Relaxed structures from a DFT study of interstitial H near the interface of amorphous HfO2 on amorphous In2O3

They can include metastable forms and reference structures, such as a clean host or a free molecule. Learned potentials proposed many of the starting structures, and made any amorphous part.

A periodic cell (HHf80In104O316, charge -1), relaxed in HSE06:
501
Lattice="11 11 0 -11 11 0 0 0 26.2338" pbc="T T T"
Hf 7.663 8.155 0.207
O -1.453 18.134 0.231
O -1.472 7.186 0.344
Hf -3.273 8.117 0.274
O -5.213 9.471 0.28
O -0.078 4.478 0.44
Hf -5.418 5.483 0.361
Hf 5.552 5.571 0.361
O 0.026 15.584 0.373
O 3.787 6.408 0.486
O 0.941 11.957 0.517
In 1.828 16.69 0.512
O 3.89 17.446 0.525
In 1.741 5.565 0.571
In 9.788 11.185 0.637
In -1.225 11.288 0.646
O -9.981 11.796 0.581
O -3.301 11.905 0.738
O 7.716 11.881 0.767
O 2.656 3.613 0.983
O 2.721 14.654 1.02
O -8.249 9.667 1.107
O 2.123 9.656 1.098
In 0.718 2.809 1.405
In -6.729 8.293 1.386
In 5.71 11.221 1.407
In -5.287 11.35 1.395
In 0.724 13.944 1.428
In 3.553 8.178 1.482
O -4.519 7.142 1.633
O 6.593 7.063 1.58
O 3.741 12.201 1.596
O -7.239 12.262 1.605
O 8.69 9.332 1.664
O -2.373 9.387 1.683
H 4.579 9.515 1.798
O -1.132 1.906 1.934
In -0.169 8.4 1.858
O -1.137 13.019 1.936
In -0.278 19.271 1.858
In 7.897 13.836 2.022
In -3.105 13.883 2.032
O 1.666 7.236 2.107
O -5.505 15.644 2.123
O 5.563 15.603 2.14
O 1.493 18.171 2.055
In 2.048 11.2 2.448
In -8.908 11.125 2.453
O -4.923 13.04 2.619
O 6.066 12.985 2.577
In 4.189 14.036 2.691
In -6.824 14.06 2.698
O -2.729 4.734 2.924
O 1.012 4.784 2.901
O 0.921 15.712 2.918
O 0.154 10.199 3.116
O 0.227 21.098 3.065
O -5.351 10.214 3.245
O -2.837 15.675 3.174
O 1.321 1.924 3.289
O 1.312 12.959 3.304
In -4.434 5.916 3.433
O -6.798 7.569 3.367
In -3.498 9.25 3.365
In 7.62 9.268 3.392
O 5.8 10.279 3.42
O 4.279 7.336 3.527
In -4.739 17.094 3.467
In -0.869 5.323 3.559
In -0.901 16.348 3.62
O -0.855 7.434 3.683
O -0.976 18.443 3.735
In 2.35 17.43 3.771
In 2.343 6.368 3.89
In -0.779 1.424 3.961
In -0.756 12.463 3.965
O -2.795 12.966 4.074
O 8.204 13.093 4.096
O 3.447 4.446 4.192
O 3.454 15.506 4.153
O -3.738 7.566 4.422
O 7.19 7.641 4.475
O 2.714 10.544 4.485
O -8.332 10.557 4.513
In -4.685 11.963 4.571
In 6.371 12.008 4.576
O -0.591 3.418 4.74
In 1.527 3.567 4.651
O -6.652 13.005 4.655
O 4.37 13.032 4.657
In 1.537 14.607 4.66
In 4.287 9.04 4.83
In -6.791 9.061 4.845
O -0.628 14.434 4.845
O 8.066 10.539 4.946
In 0.815 9.597 5.043
O -3.117 10.445 4.989
In 0.784 20.573 5.031
O 2.237 8.043 5.296
In -2.869 14.714 5.269
O 2.23 19.025 5.275
O -4.586 5.026 5.407
O -4.695 16.1 5.397
In -2.693 3.602 5.569
O -1.735 5.495 5.648
O 1.298 5.553 5.617
In -1.991 7.521 5.599
O 1.249 16.582 5.559
O -0.258 0.471 5.706
O -0.275 11.47 5.707
O -1.82 16.501 5.684
In -2.05 18.521 5.656
In -6.25 14.739 5.823
In 4.778 14.752 5.801
O -5.899 10.72 6.142
In -7.79 11.879 6.125
In 3.22 11.877 6.129
O 5.104 10.723 6.22
O 6.7 13.41 6.246
O -4.333 13.478 6.183
O 1.831 2.543 6.43
O -0.621 8.886 6.447
O 1.835 13.522 6.399
O -0.629 19.884 6.474
O -6.343 7.956 6.61
O 4.623 7.955 6.653
In -1.971 10.544 6.672
In 9.026 10.543 6.721
In -0.226 4.958 7.036
In 2.624 6.753 7.021
In -0.279 15.877 6.961
In 2.581 17.71 6.964
In -4.979 6.366 7.139
O -3.376 7.86 7.146
In 5.997 6.366 7.179
O 7.583 7.877 7.194
O 4.163 16.248 7.196
O 4.165 5.228 7.259
O -1.345 3.126 7.429
In 0.358 1.584 7.546
O -6.785 13.36 7.469
O 4.212 13.387 7.458
O -9.09 10.899 7.603
O 1.912 10.921 7.638
In 0.353 12.588 7.553
O -1.235 14.083 7.592
In -5.234 9.357 7.837
In -4.963 12.409 7.833
In 5.707 9.37 7.898
In 5.992 12.379 7.873
O -3.567 10.799 8.05
O 7.417 10.775 8.108
O 1.529 15.987 8.128
O 1.576 5.024 8.171
O -0.911 6.429 8.344
O -0.968 17.383 8.283
O -0.84 11.078 8.407
O 10.155 11.111 8.418
O 1.65 18.674 8.526
In 2.976 3.619 8.561
O -3.708 5.153 8.584
O 1.68 7.693 8.586
In 0.412 9.292 8.611
In 2.97 14.631 8.552
O -3.74 16.164 8.631
In 0.405 20.301 8.587
O -6.242 10.959 8.947
O 4.703 10.995 9.033
In -2.715 7.181 9.062
O -5.025 7.674 9.078
O 5.933 7.689 9.111
In -2.731 18.168 9.08
O 1.55 2.147 9.372
In -2.277 3.491 9.352
O 1.519 13.189 9.384
In -2.253 14.532 9.388
In -8.278 11.33 9.561
In 2.67 11.379 9.634
O -4.35 13.375 9.583
O 6.61 13.397 9.595
In 0.702 6.053 9.748
O -1.407 8.855 9.693
In 0.646 17.08 9.652
O -1.416 19.862 9.689
O -0.512 4.314 9.979
In -2.332 10.796 9.991
In 8.629 10.804 10.029
O 4.07 15.251 10.144
O 4.049 4.155 10.211
In -4.966 15.451 10.184
O -0.582 15.451 10.187
In 6.06 15.491 10.159
O -9.563 9.949 10.389
O 1.396 9.984 10.455
O -1.693 1.798 10.614
O -1.652 12.81 10.652
O -4.261 9.972 10.784
In -5.322 11.764 10.791
O 6.635 10.031 10.864
In 5.572 11.872 10.863
In 0.416 2.893 11.118
In -5.297 8 11.14
In 0.377 13.888 11.111
O -3.055 7.296 11.158
In 5.658 7.996 11.156
O -3.07 18.307 11.168
O -3.158 4.256 11.297
O -7.401 7.435 11.254
O 3.566 7.43 11.27
O -7.286 12.022 11.279
O -3.195 15.234 11.332
O 3.605 12.192 11.357
O 0.482 18.141 11.414
O 1.664 4.799 11.538
O 0.461 7.178 11.456
O 1.722 15.684 11.602
O -5.239 5.906 11.706
O 5.729 5.894 11.71
In -1.307 8.267 11.812
In -1.297 19.263 11.799
In 2.006 19.59 11.836
In 1.997 8.598 11.879
In 3.686 16.423 11.945
In 3.651 5.421 11.966
O -1.952 10.278 12.066
O 8.999 10.259 12.088
In -2.714 13.569 12.448
In 8.313 13.582 12.418
O -4.25 12.155 12.477
O 6.736 12.222 12.487
In -3.312 5.867 12.714
O 0.959 12.585 12.732
In -3.344 16.872 12.719
O 1.151 1.766 12.767
O -0.766 3.685 12.854
In -7.796 13.113 12.942
O -0.758 14.668 12.923
In 0.218 16.494 12.886
In 0.235 5.527 12.994
In 7.096 10.269 13.147
In 3.032 13.289 13.073
O -6.583 14.712 13.124
O 4.483 14.716 13.109
O -5.175 8.698 13.162
O 5.807 8.658 13.17
In -3.788 10.247 13.236
O 0.198 9.075 13.306
In -0.484 11.02 13.296
O 0.183 19.992 13.293
O -1.494 6.788 13.39
O -1.499 17.766 13.377
O -7.898 9.075 13.525
O 3.11 9.102 13.555
In 10.17 10.749 13.731
O -1.734 12.55 14.023
O 9.294 12.589 14.011
O 3.991 17.091 14.15
O 3.983 6.107 14.177
O -3.829 14.445 14.175
O 7.228 14.456 14.177
O 1.654 14.857 14.248
O 1.475 4.131 14.31
Hf 0.179 2.661 14.535
O -4.247 5.994 14.556
O 8.781 9.32 14.649
O -7.312 11.973 14.586
O 3.661 12.035 14.603
Hf 0.123 13.653 14.62
O -4.269 16.983 14.568
O 0.812 6.57 14.736
Hf -6.492 8.092 14.692
Hf 4.509 8.124 14.726
O -2.283 9.283 14.691
O 0.777 17.36 14.723
In -8.765 10.426 14.783
In 2.263 10.464 14.837
Hf -5.615 15.324 14.807
Hf 5.44 15.312 14.793
O 0.524 0.543 15.121
Hf -0.541 8.078 15.132
O 6.911 11.329 15.127
O 0.512 11.563 15.129
Hf -0.54 18.924 15.134
O -4.106 11.352 15.154
Hf 2.42 5.558 15.532
Hf 2.459 16.479 15.508
Hf -3.071 13.201 15.618
Hf 7.969 13.204 15.619
O -1.298 3.595 15.661
O -1.331 14.613 15.675
O 1.18 19.824 15.693
O -4.861 8.39 15.827
O 6.218 8.422 15.789
O 1.208 8.905 15.755
O 3.578 3.889 15.925
O 3.636 14.861 15.939
O -7.174 9.752 16.071
O 3.895 9.782 16.063
Hf -6.08 11.614 16.202
Hf 4.941 11.643 16.192
O -1.755 6.531 16.261
O 3.349 7.242 16.342
O -5.117 13.598 16.269
O 5.929 13.599 16.259
O -1.797 17.487 16.255
O 3.321 18.189 16.3
Hf -3.835 6.835 16.427
Hf -3.862 17.815 16.44
Hf 8.058 10.033 16.493
Hf -2.911 10.082 16.488
O 0.942 2.452 16.561
O -1.858 11.834 16.597
O 9.169 11.772 16.558
O 0.896 13.451 16.623
O -5.268 5.351 16.686
O -5.307 16.351 16.699
O -0.952 9.385 16.912
O -1.012 20.226 16.865
Hf -1.592 4.735 17.268
Hf -1.626 15.713 17.305
Hf 0.116 0.823 17.402
O 1.744 5.091 17.383
Hf 2.262 8.549 17.413
Hf 0.093 11.771 17.407
O 1.767 16.052 17.358
Hf 2.272 19.544 17.352
O -2.95 3.228 17.473
O -4.754 10.704 17.473
O 6.258 10.724 17.473
O -2.983 14.216 17.485
Hf 2.571 3.161 17.639
O -7.346 12.167 17.625
O 3.667 12.172 17.626
O -3.168 8.376 17.743
Hf 2.588 14.123 17.651
O 7.772 8.346 17.77
O -9.52 10.424 17.873
O 1.525 10.434 17.91
Hf -4.776 14.978 18.001
Hf 6.256 14.99 17.999
O 0.656 7.51 18.147
O 0.675 18.477 18.102
O -3.342 5.615 18.237
O -3.37 16.601 18.242
O -6.61 14.441 18.563
O 4.419 14.436 18.566
O -0.387 4.454 18.776
Hf -1.094 8.623 18.822
O -2.521 10.373 18.825
O 8.494 10.355 18.793
O -0.379 15.45 18.777
Hf -1.073 19.597 18.81
O 1.498 1.699 18.937
O -0.918 1.569 19.031
O -0.904 12.545 19.048
O 1.512 12.687 18.961
Hf -4.429 9.667 19.12
Hf 6.566 9.676 19.125
O -7.83 9.057 19.167
O 3.182 9.066 19.216
Hf 1.222 16.827 19.345
Hf 1.197 5.838 19.376
O -5.154 7.834 19.366
O 5.815 7.86 19.416
Hf -8.081 11.16 19.369
Hf 2.931 11.167 19.394
O 2.129 3.911 19.638
O 3.116 6.319 19.586
O 2.145 14.901 19.629
O 3.15 17.289 19.563
O -1.959 7.2 19.915
O -6.038 10.698 19.921
O 4.978 10.743 19.921
O -1.96 18.182 19.888
Hf 0.239 2.936 20.138
Hf 0.251 13.928 20.133
O -4.874 15.448 20.078
O 6.144 15.463 20.082
Hf -3.857 6.389 20.229
Hf -3.871 17.396 20.213
O -0.493 20.897 20.227
O -0.509 9.888 20.264
Hf -2.052 11.585 20.438
Hf 8.952 11.579 20.419
Hf -6.968 7.689 20.492
Hf -6.91 14.653 20.537
Hf 4.104 14.665 20.532
Hf 4.005 7.691 20.55
O -3.793 12.783 20.609
O 7.223 12.796 20.617
O 0.487 18.412 20.606
O 0.489 7.419 20.665
O -7.326 12.688 20.771
O 3.655 12.707 20.811
O 7.213 10.243 21.033
O -3.81 10.225 21.055
O 0.275 4.903 21.179
O 1.924 10.737 21.226
O -9.077 10.752 21.203
O 0.292 15.897 21.171
O -2.565 5.118 21.296
O -1.401 13.457 21.34
O -2.58 16.115 21.264
O -1.396 2.45 21.352
O 5.45 6.616 21.487
O -5.524 6.664 21.496
Hf -5.371 11.758 21.541
Hf 5.65 11.761 21.563
Hf 0.842 20.083 21.706
Hf 0.835 9.084 21.756
Hf -3.581 14.491 21.828
Hf -1.1 17.509 21.819
Hf -1.107 6.525 21.858
Hf 7.447 14.483 21.855
O 1.11 2.467 21.985
O 3.191 4.694 21.988
O -3.198 7.557 22.024
O 1.095 13.468 21.993
O 3.201 15.711 21.981
O -3.212 18.554 21.986
O 2.774 19.076 22.011
O 2.768 8.072 22.097
O -5.633 13.833 22.145
O 5.382 13.846 22.149
O -1.681 11.103 22.383
O 9.335 11.09 22.362
O -0.987 19.489 22.591
O -1.002 8.505 22.663
O -6.751 10.942 22.74
O 4.261 10.944 22.739
Hf -8.528 12.062 22.821
Hf 2.504 12.081 22.804
Hf -2.972 9.546 22.89
Hf 8.043 9.53 22.871
Hf 1.319 4.441 23.006
Hf 1.32 15.433 23.011
O -4.555 4.796 23.189
O 0.662 6.447 23.192
O -4.572 15.789 23.175
O 0.687 17.456 23.165
Hf -0.775 1.745 23.293
Hf -0.785 12.788 23.282
Hf -4.549 6.821 23.398
Hf 6.426 6.821 23.356
O 6.1 8.849 23.499
O -4.225 11.312 23.52
O 6.79 11.316 23.504
O -2.801 13.766 23.495
O 8.213 13.766 23.538
O -4.895 8.848 23.576
Hf -6.577 15.401 23.644
Hf 4.432 15.402 23.627
O -10.18 11.59 23.824
O 0.816 11.584 23.801
O -7.983 13.804 23.825
O 2.994 13.83 23.819
O 1.14 20.034 23.793
O -1.751 6.221 23.939
O 1.115 8.992 23.864
O -1.731 17.238 23.87
O 4.532 17.441 23.942
O -0.223 3.61 24.001
O 4.511 6.45 23.957
O -0.247 14.644 23.995
Hf 2.604 18.313 23.975
Hf 2.582 7.314 24.081
O 2.481 5.204 24.507
Hf -5.989 10.298 24.541
O 2.493 16.226 24.504
Hf 5.028 10.264 24.571
Hf -0.569 7.838 24.722
O 8.599 8.937 24.732
Hf -0.538 18.853 24.663
O -2.515 8.906 24.781
O -7.496 8.917 24.894
O -7.868 11.427 24.884
O 3.135 11.455 24.863
O 3.457 8.937 25.041
O -1.671 12.106 25.002
O 9.353 12.073 25.022
Hf 7.417 12.709 25.117
Hf -3.577 12.785 25.095
In -1.609 4.632 25.286
In -1.575 15.77 25.337
O -4.135 6.56 25.422
O -4.147 17.585 25.358
Hf -9.24 10.08 25.544
Hf 1.624 10.249 25.467
O -6.008 14.915 25.533
O 4.969 14.9 25.518
O -5.519 12.131 25.583
O 5.462 12.131 25.602
O 1.291 18.378 25.584
O 1.186 7.245 25.656
In -7.428 13.239 25.877
In 3.568 13.241 25.892
O -3.174 3.556 26.175
O -0.272 9.534 26.157
O 6.194 9.602 26.199
O -3.11 14.597 26.187
O -0.137 20.479 26.225
